Relaxed crystal structures

MgAu3 (P63/mmc), relaxed in r2SCAN:
{"group": "P6_3/mmc", "cell": {"a": 5.795, "c": 4.759}, "sites": [["Mg", "2c", "1/3", "2/3", 0.25], ["Au", "6h", 0.8318, 0.6636, 0.25]]}

MgAu3 (I4/mmm), relaxed in r2SCAN:
{"group": "I4/mmm", "cell": {"a": 4.107, "c": 16.382}, "sites": [["Mg", "4e", 0, 0, 0.1275], ["Au", "4c", 0, 0.5, 0], ["Au", "4d", 0, 0.5, 0.25], ["Au", "4e", 0, 0, 0.3771]]}

MgAu8 (P-31m), relaxed in r2SCAN:
{"group": "P-31m", "cell": {"a": 5.076, "c": 7.039}, "sites": [["Mg", "1a", 0, 0, 0], ["Au", "2c", "1/3", "2/3", 0], ["Au", "6k", 0.3285, 0, 0.3296]]}

MgAu8 (P-62m), relaxed in r2SCAN:
{"group": "P-62m", "cell": {"a": 5.075, "c": 14.116}, "sites": [["Mg", "2c", "1/3", "2/3", 0], ["Au", "1a", 0, 0, 0], ["Au", "6i", 0.3415, 0, 0.1608], ["Au", "6i", 0.6674, 0, 0.3313], ["Au", "1b", 0, 0, 0.5], ["Au", "2d", "1/3", "2/3", 0.5]]}

Au (P63/mmc), relaxed in r2SCAN:
{"group": "P6_3/mmc", "cell": {"a": 2.897, "c": 14.488}, "sites": [["Au", "2b", 0, 0, 0.25], ["Au", "4f", "1/3", "2/3", 0.0831]]}

MgAu9 (P2/m), relaxed in r2SCAN:
{"group": "P2/m", "cell": {"a": 4.894, "b": 3.019, "c": 11.977, "beta": 97.59}, "sites": [["Mg", "1a", 0, 0, 0], ["Au", "1e", 0.5, 0.5, 0], ["Au", "2m", 0.7195, 0, 0.1974], ["Au", "2n", 0.2138, 0.5, 0.1912], ["Au", "2m", 0.1381, 0, 0.398], ["Au", "2n", 0.6371, 0.5, 0.3991]]}

MgAu9 (P2/m), relaxed in r2SCAN:
{"group": "P2/m", "cell": {"a": 4.904, "b": 3.035, "c": 11.781, "beta": 89.15}, "sites": [["Mg", "1a", 0, 0, 0], ["Au", "1e", 0.5, 0.5, 0], ["Au", "2m", 0.3412, 0, 0.1967], ["Au", "2n", 0.8455, 0.5, 0.1921], ["Au", "2m", 0.6832, 0, 0.3998], ["Au", "2n", 0.181, 0.5, 0.397]]}

MgAu9 (P-3m1), relaxed in r2SCAN:
{"group": "P-3m1", "cell": {"a": 5.8, "c": 11.987}, "sites": [["Mg", "2d", "1/3", "2/3", 0.5993], ["Au", "1a", 0, 0, 0], ["Au", "3e", 0.5, 0, 0], ["Au", "2d", "1/3", "2/3", 0.1999], ["Au", "6i", 0.8322, 0.1678, 0.203], ["Au", "6i", 0.1677, 0.8323, 0.4022]]}

Mg (P63/mmc), relaxed in r2SCAN:
{"group": "P6_3/mmc", "cell": {"a": 5.017, "c": 8.951}, "sites": [["Mg", "2c", "1/3", "2/3", 0.25], ["Mg", "2b", 0, 0, 0.25], ["Mg", "4f", "1/3", "2/3", 0.5831]]}
